Relaxed structures from a DFT study of an O vacancy near the interface of HfO2/SiO2 on Si(001)

They can include metastable forms and reference structures, such as a clean host or a free molecule. Learned potentials proposed many of the starting structures, and made any amorphous part.

A reaction's end (H6Hf33O129Si122), relaxed in r2SCAN:
290
Lattice="10.8885 0 0 0 10.8885 0 1.0762 -0.3654 37.9438" pbc="T T T"
O 2.865 2.74 0.125
O 8.33 8.123 0.183
Si 9.47 9.283 0.249
Si 4.043 3.867 0.27
Si 1.599 1.748 0.401
Si 2.012 7.061 0.358
Si 4.114 9.399 0.405
Si 7.208 6.986 0.483
Si 7.519 1.811 0.55
Si 9.191 3.591 0.591
Si 0.252 8.16 1.528
Si 2.834 0.063 1.597
Si 5.684 2.792 1.639
Si 8.492 0.033 1.699
Si 3.037 5.474 1.703
Si 5.643 8.208 1.734
Si 0.111 2.777 1.841
Si 8.316 5.396 1.782
Si 4.281 1.387 2.962
Si 9.796 6.804 2.984
Si 1.541 9.54 2.986
Si 7.046 9.584 3.036
Si 6.938 4.112 3.147
Si 1.573 4.168 3.058
Si 4.352 6.812 3.115
Si 9.794 1.304 3.181
Si 5.639 0.036 4.374
Si 2.939 2.747 4.365
Si 8.36 2.714 4.43
Si 0.225 5.498 4.429
Si 2.923 8.197 4.375
Si 8.415 8.175 4.359
Si 0.267 -0.044 4.482
Si 5.655 5.474 4.523
Si 1.618 1.378 5.779
Si 6.993 1.369 5.774
Si 4.263 4.087 5.794
Si 9.746 4.097 5.766
Si 7.07 6.842 5.795
Si 1.581 6.852 5.774
Si 4.297 9.548 5.755
Si 9.748 9.504 5.787
Si 8.374 0.001 7.108
Si 0.226 2.732 7.125
Si 5.648 2.734 7.132
Si 2.922 5.477 7.129
Si 5.674 8.195 7.131
Si 2.963 0.022 7.153
Si 8.404 5.454 7.156
Si 0.218 8.164 7.157
Si 4.328 1.38 8.52
Si 9.729 1.363 8.473
Si 1.575 4.117 8.487
Si 7.012 4.085 8.494
Si 4.308 6.812 8.49
Si 9.758 6.809 8.532
Si 1.583 9.532 8.497
Si 7.041 9.548 8.501
Si 11.07 -0.019 9.83
Si 2.968 2.785 9.834
Si 5.707 0.025 9.867
Si 8.358 2.707 9.851
Si 5.662 5.447 9.862
Si 11.111 5.442 9.883
Si 2.964 8.183 9.857
Si 8.382 8.177 9.876
Si 1.577 1.381 11.076
Si 9.697 4.082 11.196
Si 1.598 6.819 11.218
Si 7.007 6.813 11.226
Si 4.37 9.537 11.203
Si 7.04 1.356 11.291
Si 4.332 4.101 11.274
Si 9.719 9.536 11.269
Si 2.984 0.09 12.409
Si 11.071 2.653 12.438
Si 2.977 5.509 12.605
Si 8.356 5.455 12.583
Si 5.699 8.178 12.636
Si 11.123 8.171 12.582
Si 8.342 -0.042 12.703
Si 5.69 2.724 12.666
Si 1.538 4.04 13.716
Si 1.689 9.602 13.745
Si 9.803 1.316 13.938
Si 9.751 6.809 13.942
Si 4.292 1.312 13.951
Si 7.034 4.109 14.04
Si 4.276 6.903 14.046
Si 7.018 9.476 14.168
Si 2.626 2.52 15.079
Si 10.954 5.178 15.092
Si 0.578 0.171 15.171
Si 8.75 2.958 15.208
Si 3.298 8.752 15.212
Si 5.868 5.751 15.321
Si 5.105 10.39 15.251
Si 8.258 7.833 15.473
O 1.579 1.383 15.622
O 9.86 4.08 15.696
O 7.071 6.758 15.78
H 0.847 5.799 16.185
O 3.02 3.363 16.414
O 8.213 2.181 16.542
O 11.226 10.222 16.567
H 5.375 -0.073 16.655
O 5.129 5.383 16.728
O 2.499 8.596 16.668
O 8.939 8.07 16.959
Si 1.314 9.326 17.527
O 6.488 3.525 17.907
Si 7.877 2.701 18.038
Si 2.589 3.381 17.973
Si 5.325 4.625 18.132
O 10.048 5.899 18.059
O 1.075 3.981 18.161
Si 9.809 7.495 18.214
O 11.251 8.228 18.238
O 2.682 1.88 18.539
O 9.228 3.466 18.556
O 3.84 4.189 18.649
Si 10.507 4.487 18.732
O 2.035 10.22 18.667
O 7.455 1.471 18.975
O 5.955 5.548 19.305
Si 2.055 0.737 19.477
O 9.025 7.765 19.635
O 11.399 1.194 19.737
O 6.581 10.014 19.924
Si 7.527 0.433 20.196
O 9.111 0.033 20.292
O 10.716 4.732 20.315
Si 6.35 5.172 20.83
O 2.878 0.614 20.855
Si 10.31 0.938 20.881
O 7.782 4.481 21.122
Si 9.176 7.984 21.233
Hf 5.942 8.795 21.317
O 5.22 4.166 21.453
O 6.349 6.644 21.523
O 7.139 1.071 21.623
O 9.738 2.294 21.593
O 3.159 5.765 21.694
O 10.303 8.961 21.686
O 4.094 8.217 21.777
Hf 9.637 4.361 21.868
O 7.817 8.556 22.037
O 9.283 6.552 22.054
O 11.072 0.342 22.206
O 2.764 3.175 22.191
Si 3.826 4.384 22.211
O 1.504 7.738 22.185
Si 2.971 7.221 22.366
O 5.339 10.293 22.577
Hf 3.147 1.033 22.768
H 11.095 3.38 22.954
Hf 0.68 9.311 23.143
H 11.355 5.237 23.168
Hf 7.574 6.68 23.319
O 2.605 9.965 23.293
Hf 6.581 0.86 23.505
O 4.902 1.975 23.54
Hf 10.451 1.65 23.74
O 1.655 1.724 23.833
O 6.519 5.035 23.843
O 8.417 2.067 23.944
O 3.821 4.612 23.86
O 8.959 4.869 23.927
O 3.341 7.26 24.038
O 5.857 7.643 24.009
Hf 1.744 3.822 24.146
Hf 4.436 9.239 24.169
O 10.626 -0.175 24.665
O 11.435 7.923 24.692
Hf 10.387 6.149 24.774
O 8.691 7.5 24.798
O 6.27 10.172 24.869
Hf 7.525 3.624 25.021
Hf 5.026 5.94 24.973
O 3.778 0.331 25.072
O 10.985 3.127 25.25
O 1.347 5.537 25.409
O 6.591 1.713 25.507
Hf 4.522 2.253 25.665
O 2.698 3.078 25.845
O 5.588 4.037 25.931
Hf 2.153 7.362 26.003
O 3.722 8.801 26.066
O 6.67 6.331 26.33
O 3.742 6.051 26.488
O 8.632 9.829 26.515
O 9.765 6.049 26.623
Hf 6.859 -0.181 26.733
Hf 10.554 10.523 26.712
O 1.484 0.839 26.837
Hf 8.27 7.649 26.81
O 7.994 3.813 26.91
O 1.28 9.183 26.859
Hf 3.036 10.525 26.923
O 9.941 1.526 27.055
Hf 0.928 2.771 27.137
O 4.674 1 27.342
O 6.512 8.887 27.55
Hf 6.496 4.975 27.892
O 1.925 6.95 28.047
O 9.94 7.972 28.048
O 7.262 1.198 28.171
O 10.389 3.979 28.206
O 2.243 3.83 28.296
Hf 8.879 2.558 28.387
O 4.891 3.756 28.478
Hf 3.368 5.521 28.487
O 7.997 6.228 28.556
Hf 9.935 5.907 28.779
O 5.2 6.463 28.833
O 10.619 10.386 28.829
O 2.766 9.769 28.873
Hf 11.696 8.57 28.956
Hf 5.583 1.943 29.181
O 0.908 1.919 29.34
O 7.288 3.522 29.402
Hf 5.752 8.394 29.38
O 5.396 10.543 29.634
O 3.718 1.563 29.889
O 11.073 6.98 30.112
Hf 2.34 3.02 30.186
O 9.263 1.928 30.274
O 2.873 5.163 30.366
O 7.362 8.252 30.363
Hf 3.602 10.422 30.521
Hf 10.884 0.527 30.557
O 9.523 4.715 30.742
O 4.41 8.536 30.894
O 0.89 9.409 30.867
O 5.842 2.538 31.229
Hf 7.911 3.283 31.395
O 1.926 0.898 31.589
O 1.043 3.733 31.649
Si 7.697 8.446 31.932
Si 10.566 4.547 31.959
O 3.496 3.431 32.052
O 7.058 4.968 32.072
Hf 11.153 7.913 32.128
O 2.386 7.258 32.247
O 9.16 7.884 32.186
O 9.868 0.129 32.254
O 7.447 9.994 32.305
Hf 2.503 5.229 32.45
Si 4.816 2.637 32.498
O 7.798 1.746 32.628
O 11.224 5.86 32.619
O 3.182 9.877 32.693
O 6.493 7.631 32.755
Si 8.402 0.284 32.91
O 4.235 1.153 32.859
O 4.711 5.988 32.936
Si 2.719 0.515 32.981
Hf 4.042 7.998 32.955
O 9.749 3.633 33.062
Si 6.361 5.979 33.089
O 5.427 3.342 33.837
O 11.181 8.754 33.924
O 1.902 0.818 34.303
O 2.427 5.234 34.411
O 8.265 0.098 34.534
O 7.17 5.87 34.503
Si 9.971 3.474 34.723
O 3.4 7.654 34.811
O 11.497 2.921 35.066
O 9.242 7.498 35.235
O 8.777 2.544 35.252
O 3.477 2.565 35.319
O 9.624 4.947 35.278
Si 1.943 1.99 35.435
Si 5.105 2.82 35.364
Si 2.429 6.485 35.433
Si 10.741 8.168 35.353
Si 7.806 1.27 35.548
O 6.191 1.592 35.507
Si 8.47 6.092 35.467
O 11.809 7.009 35.721
O 5.436 3.823 36.609
O 10.798 9.248 36.597
O 1.855 1.294 36.898
O 2.859 5.911 36.894
O 8.151 0.804 37.047
O 7.851 6.02 36.968
H 5.843 9.605 37.139
H 10.754 3.651 37.207
O 4.111 7.896 37.87

A reaction's end (H6Hf33O129Si122), relaxed in r2SCAN under constraints:
290
Lattice="10.8885 0 0 0 10.8885 0 1.0762 -0.3654 37.9438" pbc="T T T"
O 2.865 2.732 0.136
O 8.328 8.115 0.19
Si 4.044 3.857 0.28
Si 9.471 9.272 0.255
Si 1.6 1.738 0.413
Si 2.011 7.049 0.367
Si 4.112 9.387 0.406
Si 7.209 6.976 0.492
Si 7.521 1.801 0.555
Si 9.193 3.582 0.595
Si 0.253 8.151 1.533
Si 2.837 0.053 1.602
Si 5.686 2.783 1.643
Si 8.495 0.024 1.704
Si 3.039 5.466 1.712
Si 5.643 8.201 1.736
Si 0.111 2.77 1.848
Si 8.319 5.387 1.788
Si 4.283 1.379 2.966
Si 9.796 6.797 2.988
Si 1.542 9.533 2.99
Si 7.046 9.577 3.038
Si 1.573 4.162 3.064
Si 4.354 6.806 3.12
Si 9.794 1.297 3.186
Si 6.939 4.105 3.15
Si 5.641 0.03 4.376
Si 2.941 2.74 4.367
Si 8.361 2.708 4.433
Si 0.226 5.493 4.433
Si 2.924 8.191 4.378
Si 8.416 8.169 4.36
Si 5.657 5.469 4.525
Si 0.269 10.839 4.484
Si 1.619 1.373 5.78
Si 6.993 1.365 5.776
Si 4.263 4.083 5.794
Si 9.746 4.093 5.768
Si 1.581 6.848 5.776
Si 7.071 6.838 5.796
Si 4.297 9.544 5.756
Si 9.748 9.5 5.787
Si 8.375 -0.002 7.107
Si 0.227 2.729 7.125
Si 5.649 2.732 7.132
Si 2.923 5.474 7.128
Si 5.675 8.192 7.131
Si 2.964 0.019 7.153
Si 8.405 5.451 7.157
Si 0.218 8.162 7.157
Si 4.328 1.379 8.518
Si 9.73 1.362 8.471
Si 1.576 4.116 8.486
Si 7.011 4.084 8.492
Si 4.308 6.81 8.488
Si 9.759 6.808 8.531
Si 1.583 9.531 8.495
Si 7.042 9.547 8.498
Si 11.07 -0.019 9.828
Si 8.359 2.707 9.848
Si 2.968 2.784 9.832
Si 5.709 0.025 9.864
Si 5.662 5.446 9.859
Si 11.112 5.442 9.88
Si 2.965 8.182 9.854
Si 8.382 8.177 9.873
Si 1.575 1.383 11.073
Si 9.697 4.083 11.192
Si 1.599 6.82 11.214
Si 7.007 6.814 11.22
Si 4.37 9.538 11.195
Si 7.04 1.358 11.287
Si 4.331 4.101 11.27
Si 9.719 9.537 11.265
Si 2.986 0.092 12.401
Si 11.07 2.656 12.435
Si 2.977 5.51 12.601
Si 8.356 5.459 12.576
Si 5.699 8.181 12.626
Si 11.123 8.172 12.575
Si 8.343 -0.038 12.698
Si 5.691 2.727 12.661
Si 1.536 4.044 13.712
Si 1.688 9.606 13.735
Si 4.292 1.315 13.943
Si 9.8 1.322 13.935
Si 9.749 6.814 13.934
Si 7.033 4.115 14.032
Si 4.278 6.907 14.036
Si 7.015 9.481 14.158
Si 2.628 2.523 15.071
Si 10.949 5.183 15.086
Si 0.579 0.176 15.16
Si 8.744 2.964 15.203
Si 3.297 8.752 15.2
Si 5.103 10.392 15.244
Si 5.871 5.759 15.313
Si 8.257 7.845 15.461
O 1.581 1.387 15.615
O 9.855 4.085 15.692
O 7.075 6.764 15.774
H 0.84 5.809 16.177
O 3.028 3.364 16.404
O 8.194 2.191 16.535
H 5.374 -0.073 16.649
O 11.226 10.224 16.552
O 5.128 5.394 16.717
O 2.494 8.589 16.653
O 8.938 8.102 16.943
Si 1.318 9.332 17.511
O 6.461 3.522 17.908
Si 7.86 2.714 18.03
Si 2.578 3.401 17.958
O 10.025 5.93 18.049
O 1.058 3.997 18.113
Si 5.313 4.641 18.125
Si 9.799 7.529 18.204
O 11.251 8.245 18.233
O 2.675 1.909 18.545
O 9.211 3.49 18.531
O 3.82 4.222 18.637
O 2.055 10.234 18.632
Si 10.493 4.507 18.696
O 7.461 1.485 18.978
O 5.954 5.566 19.291
Si 2.063 0.74 19.459
O 9.014 7.835 19.617
O 11.403 1.174 19.729
O 6.569 10.035 19.921
Si 7.522 0.448 20.201
O 9.107 0.055 20.312
O 10.723 4.735 20.274
O 2.893 0.598 20.834
Si 6.35 5.183 20.817
Si 10.329 0.935 20.89
O 7.754 4.45 21.111
Si 9.131 8.027 21.223
Hf 5.911 8.811 21.304
O 5.203 4.195 21.431
O 6.345 6.658 21.513
O 7.132 1.077 21.631
O 9.823 2.32 21.617
O 3.092 5.748 21.728
O 4.068 8.195 21.698
O 10.274 8.956 21.736
Hf 9.64 4.383 21.831
O 9.198 6.574 21.992
O 7.78 8.602 22.038
O 11.071 0.339 22.214
O 2.818 3.135 22.199
Si 3.824 4.386 22.213
O 1.485 7.751 22.201
H 11.35 6.005 22.348
Si 2.959 7.234 22.357
O 5.298 10.303 22.585
Hf 3.187 1.002 22.739
H 11.396 5.291 22.716
Hf 11.54 9.347 23.183
Hf 7.557 6.696 23.315
O 2.608 9.951 23.301
Hf 6.606 0.848 23.519
O 4.924 1.946 23.588
Hf 10.46 1.774 23.684
O 1.674 1.695 23.792
O 6.505 5.046 23.843
O 8.404 2.115 23.919
O 3.847 4.603 23.862
O 8.927 4.938 23.907
O 3.344 7.278 24.022
O 5.841 7.648 24.018
Hf 1.853 3.713 24.213
Hf 4.435 9.245 24.2
O 10.648 -0.146 24.675
O 11.388 7.911 24.71
Hf 10.336 6.113 24.83
O 8.666 7.49 24.831
O 6.282 10.162 24.876
Hf 7.515 3.636 25.016
Hf 5.024 5.937 24.98
O 3.789 0.286 25.113
O 1.354 5.522 25.162
O 11.04 3.04 25.342
O 6.636 1.688 25.538
Hf 4.569 2.195 25.718
O 2.744 2.99 25.92
O 5.592 4.015 25.93
Hf 2.137 7.343 25.969
O 3.71 8.746 26.082
O 6.65 6.314 26.348
O 3.686 5.991 26.463
O 8.631 9.8 26.538
O 9.786 6.01 26.649
Hf 10.559 10.502 26.68
Hf 6.864 -0.193 26.754
Hf 8.245 7.644 26.845
O 1.497 0.78 26.882
O 7.996 3.8 26.912
O 1.279 9.143 26.865
Hf 3.043 10.474 26.953
O 9.942 1.478 27.121
Hf 0.927 2.699 27.194
O 4.721 0.917 27.369
O 6.506 8.866 27.568
Hf 6.485 4.939 27.9
O 1.869 6.884 28.004
O 9.918 7.931 28.073
O 7.266 1.167 28.207
O 10.384 3.954 28.242
O 2.232 3.811 28.323
Hf 8.87 2.545 28.401
O 4.89 3.697 28.469
Hf 3.34 5.501 28.481
O 7.988 6.195 28.562
Hf 9.928 5.878 28.819
O 5.178 6.435 28.821
O 10.628 10.343 28.844
O 2.786 9.694 28.885
Hf 11.688 8.543 28.957
Hf 5.586 1.901 29.212
O 0.92 1.887 29.369
O 7.28 3.503 29.421
Hf 5.734 8.365 29.397
O 5.39 10.507 29.678
O 3.71 1.522 29.897
O 11.082 6.957 30.129
Hf 2.35 2.999 30.207
O 9.268 1.914 30.289
O 2.886 5.15 30.375
O 7.346 8.212 30.376
Hf 3.584 10.382 30.544
Hf 10.882 0.494 30.562
O 9.522 4.706 30.764
O 4.402 8.496 30.917
O 0.919 9.383 30.875
O 5.842 2.509 31.249
Hf 7.914 3.259 31.409
O 1.929 0.87 31.611
O 1.047 3.72 31.659
Si 7.696 8.419 31.941
Si 10.569 4.532 31.976
O 3.501 3.411 32.063
O 7.057 4.944 32.085
Hf 11.16 7.897 32.139
O 9.164 7.866 32.184
O 9.866 0.092 32.26
O 2.388 7.239 32.271
O 7.445 9.967 32.312
Si 4.817 2.615 32.518
Hf 2.508 5.213 32.461
O 7.804 1.72 32.638
O 11.226 5.844 32.636
O 3.191 9.855 32.716
O 6.497 7.606 32.774
Si 8.401 0.255 32.919
O 4.234 1.137 32.888
Si 2.721 0.493 33.002
O 4.713 5.965 32.952
Hf 4.048 7.975 32.978
O 9.752 3.612 33.074
Si 6.363 5.953 33.103
O 5.429 3.327 33.851
O 11.181 8.738 33.934
O 1.902 0.794 34.323
O 2.428 5.212 34.422
O 8.262 0.073 34.544
O 7.172 5.843 34.517
Si 9.973 3.453 34.735
O 3.403 7.631 34.831
O 11.499 2.902 35.077
O 9.243 7.478 35.241
O 3.478 2.548 35.333
O 8.779 2.521 35.259
O 9.626 4.926 35.291
Si 1.944 1.972 35.449
Si 5.106 2.803 35.378
Si 2.427 6.462 35.445
Si 10.741 8.149 35.362
O 6.191 1.574 35.518
Si 8.472 6.071 35.478
Si 7.806 1.248 35.556
O 11.807 6.989 35.729
O 5.438 3.81 36.619
O 10.799 9.233 36.602
O 1.855 1.279 36.912
O 2.854 5.89 36.908
O 7.853 6.005 36.978
O 8.153 0.785 37.055
H 5.838 9.591 37.138
H 10.758 3.643 37.212
O 4.109 7.883 37.874

A reaction's end (H6Hf33O129Si122), relaxed in r2SCAN:
290
Lattice="10.8885 0 0 0 10.8885 0 1.0762 -0.3654 37.9438" pbc="T T T"
O 2.862 2.732 0.131
O 8.324 8.116 0.187
Si 4.041 3.858 0.275
Si 9.468 9.272 0.253
Si 1.598 1.738 0.406
Si 2.009 7.051 0.363
Si 4.109 9.39 0.408
Si 7.205 6.976 0.485
Si 7.516 1.802 0.559
Si 9.188 3.581 0.595
Si 0.248 8.149 1.532
Si 2.831 0.054 1.602
Si 5.68 2.784 1.644
Si 8.49 0.022 1.704
Si 3.034 5.465 1.708
Si 5.639 8.198 1.734
Si 0.107 2.767 1.844
Si 8.313 5.388 1.785
Si 4.277 1.379 2.967
Si 9.79 6.795 2.987
Si 1.536 9.532 2.989
Si 7.041 9.575 3.038
Si 1.568 4.16 3.062
Si 4.348 6.805 3.119
Si 9.79 1.296 3.185
Si 6.933 4.105 3.15
Si 5.634 0.027 4.376
Si 2.934 2.739 4.369
Si 8.354 2.706 4.433
Si 0.22 5.49 4.432
Si 2.917 8.189 4.378
Si 8.409 8.166 4.361
Si 5.65 5.467 4.527
Si 0.262 10.836 4.485
Si 1.612 1.371 5.782
Si 6.986 1.362 5.777
Si 4.257 4.08 5.796
Si 9.739 4.09 5.769
Si 1.573 6.845 5.777
Si 7.063 6.835 5.798
Si 4.29 9.541 5.758
Si 9.74 9.497 5.79
Si 8.366 -0.006 7.11
Si 0.219 2.725 7.128
Si 5.641 2.728 7.135
Si 2.915 5.469 7.13
Si 5.667 8.188 7.133
Si 2.956 0.015 7.156
Si 8.397 5.447 7.159
Si 0.21 8.157 7.16
Si 4.319 1.375 8.523
Si 9.722 1.357 8.474
Si 1.567 4.111 8.489
Si 7.003 4.079 8.496
Si 4.299 6.806 8.491
Si 9.749 6.804 8.536
Si 1.575 9.525 8.498
Si 7.032 9.543 8.502
Si 11.06 -0.025 9.832
Si 2.958 2.779 9.838
Si 5.697 0.018 9.869
Si 8.35 2.701 9.851
Si 5.652 5.441 9.863
Si 11.103 5.437 9.884
Si 2.954 8.175 9.858
Si 8.372 8.173 9.879
Si 1.566 1.375 11.08
Si 9.689 4.076 11.195
Si 1.588 6.814 11.22
Si 6.994 6.811 11.226
Si 4.357 9.53 11.203
Si 7.031 1.35 11.29
Si 4.321 4.098 11.275
Si 9.71 9.532 11.272
Si 2.97 0.08 12.411
Si 11.061 2.648 12.441
Si 2.966 5.507 12.609
Si 8.347 5.453 12.576
Si 5.684 8.174 12.639
Si 11.113 8.166 12.585
Si 8.332 -0.046 12.706
Si 5.679 2.719 12.661
Si 1.53 4.034 13.718
Si 1.673 9.597 13.756
Si 4.282 1.305 13.945
Si 9.787 1.316 13.942
Si 9.738 6.805 13.94
Si 7.023 4.109 14.026
Si 4.257 6.907 14.054
Si 7.005 9.472 14.168
Si 2.621 2.51 15.075
Si 10.943 5.175 15.088
Si 0.561 0.17 15.178
Si 8.733 2.964 15.202
Si 3.282 8.76 15.232
Si 5.855 5.745 15.308
Si 5.096 10.39 15.254
Si 8.242 7.827 15.47
O 1.569 1.379 15.622
O 9.848 4.079 15.694
O 7.056 6.749 15.777
H 0.841 5.8 16.175
O 3.035 3.338 16.412
O 8.176 2.199 16.534
O 11.203 10.231 16.579
H 5.37 -0.065 16.655
O 5.117 5.356 16.709
O 2.491 8.632 16.698
O 8.918 8.066 16.958
Si 1.286 9.341 17.55
Si 7.877 2.7 18.043
Si 2.593 3.367 17.967
O 6.504 3.557 17.963
O 10.034 5.887 18.029
O 1.079 3.974 18.128
Si 5.314 4.637 18.131
Si 9.79 7.481 18.206
O 11.227 8.223 18.235
O 2.673 1.87 18.546
O 9.253 3.434 18.546
O 3.838 4.177 18.647
Si 10.514 4.479 18.699
O 1.967 10.237 18.712
O 7.46 1.454 18.957
O 5.903 5.612 19.287
Si 2.061 0.751 19.521
O 8.999 7.727 19.63
O 11.441 1.267 19.871
O 6.645 10.036 20.003
Si 7.521 0.505 20.255
O 10.728 4.743 20.279
O 9.122 0.225 20.45
Si 6.371 5.171 20.774
O 2.924 0.608 20.874
O 7.836 4.498 20.936
Si 10.385 1.016 21.044
Si 9.186 7.973 21.225
Hf 5.95 8.738 21.319
O 5.384 4.046 21.423
O 3.594 5.816 21.518
O 6.413 6.609 21.532
O 7.079 1.212 21.631
O 10.348 8.937 21.605
Hf 9.587 4.428 21.795
O 10.017 2.416 21.873
O 7.838 8.538 22.049
O 2.861 3.229 22.129
O 9.326 6.551 22.073
O 1.623 7.755 22.094
O 4.152 8.18 22.081
Si 3.986 4.375 22.152
O 11.061 0.287 22.326
Si 2.967 6.996 22.471
O 5.448 10.236 22.57
Hf 3.11 1.077 22.786
H 1.995 5.664 23.091
Hf 0.727 9.219 23.096
H 11.167 4.695 23.17
O 2.588 10.006 23.293
Hf 7.59 6.677 23.36
Hf 6.582 0.848 23.514
O 4.898 1.938 23.545
O 1.572 1.93 23.671
O 3.999 4.568 23.822
Hf 10.457 1.579 23.941
O 8.935 4.85 23.907
O 6.552 5.021 23.868
O 8.422 1.997 23.99
Hf 1.909 3.968 24.11
O 3.38 7.204 24.149
O 5.918 7.615 24.085
Hf 4.425 9.171 24.083
O 11.468 7.823 24.64
O 10.664 -0.236 24.731
Hf 10.388 6.045 24.813
O 8.743 7.465 24.824
O 6.183 10.18 24.906
Hf 7.531 3.595 25.041
Hf 5.066 5.924 25.015
O 3.658 0.412 25.063
O 10.993 3.177 25.202
O 6.583 1.706 25.516
O 1.347 5.499 25.458
Hf 4.533 2.231 25.673
O 2.731 3.104 25.821
O 5.618 4.028 25.974
Hf 2.17 7.357 26.007
O 3.704 8.826 26.032
O 6.703 6.306 26.365
O 3.752 6.03 26.517
O 8.607 9.815 26.521
O 9.771 6.011 26.642
Hf 6.811 -0.212 26.752
O 1.457 0.856 26.849
Hf 8.278 7.636 26.827
Hf 10.526 10.491 26.772
O 8.021 3.789 26.924
O 1.264 9.169 26.856
Hf 3.014 10.53 26.89
O 9.929 1.528 26.99
Hf 0.935 2.8 27.085
O 4.694 0.947 27.332
O 6.514 8.845 27.565
Hf 6.514 4.938 27.916
O 9.957 7.959 28.042
O 1.944 6.943 28.065
O 7.271 1.175 28.176
O 10.403 3.955 28.209
O 2.256 3.804 28.287
Hf 8.898 2.522 28.39
O 4.903 3.719 28.502
Hf 3.378 5.5 28.497
O 8.016 6.206 28.581
Hf 9.946 5.881 28.797
O 5.216 6.425 28.857
O 2.754 9.761 28.861
O 10.608 10.374 28.86
Hf 0.826 8.55 28.965
Hf 5.594 1.911 29.195
O 0.897 1.906 29.366
O 7.313 3.495 29.407
Hf 5.758 8.361 29.393
O 5.397 10.513 29.638
O 3.722 1.535 29.885
O 11.078 6.968 30.12
Hf 2.342 2.995 30.182
O 9.264 1.9 30.287
O 2.855 5.141 30.37
O 7.373 8.239 30.371
Hf 3.593 10.395 30.512
Hf 10.896 0.514 30.585
O 9.544 4.689 30.746
O 4.399 8.506 30.89
O 0.912 9.39 30.877
O 5.858 2.511 31.235
Hf 7.926 3.258 31.403
O 1.944 0.875 31.599
O 1.057 3.701 31.67
Si 7.71 8.428 31.94
O 3.514 3.412 32.045
Si 10.581 4.521 31.968
O 7.068 4.948 32.071
Hf 11.166 7.892 32.136
O 9.172 7.864 32.194
O 9.882 0.117 32.282
O 2.393 7.235 32.256
O 7.462 9.975 32.317
Si 4.83 2.619 32.504
Hf 2.515 5.204 32.456
O 7.806 1.728 32.645
O 11.235 5.838 32.623
O 3.202 9.858 32.7
O 6.501 7.611 32.756
Si 8.41 0.267 32.928
O 4.25 1.14 32.879
O 4.721 5.966 32.936
Si 2.739 0.495 32.99
Hf 4.05 7.977 32.958
O 9.752 3.613 33.068
Si 6.371 5.958 33.087
O 5.434 3.331 33.842
O 11.19 8.738 33.929
O 1.915 0.798 34.309
O 2.434 5.214 34.418
O 7.179 5.851 34.502
O 8.265 0.079 34.551
Si 9.975 3.455 34.729
O 3.41 7.633 34.815
O 11.501 2.901 35.069
O 9.25 7.481 35.237
O 8.781 2.527 35.261
O 3.48 2.553 35.324
O 9.631 4.93 35.283
Si 1.948 1.972 35.438
Si 5.108 2.809 35.369
Si 2.436 6.467 35.437
Si 10.748 8.152 35.358
O 6.192 1.581 35.514
Si 8.477 6.075 35.469
Si 7.806 1.256 35.558
O 11.816 6.994 35.725
O 5.436 3.813 36.614
O 10.801 9.233 36.601
O 1.858 1.279 36.902
O 2.863 5.896 36.9
O 7.854 6.006 36.968
O 8.147 0.792 37.058
H 5.837 9.596 37.142
H 10.751 3.639 37.21
O 4.105 7.888 37.874
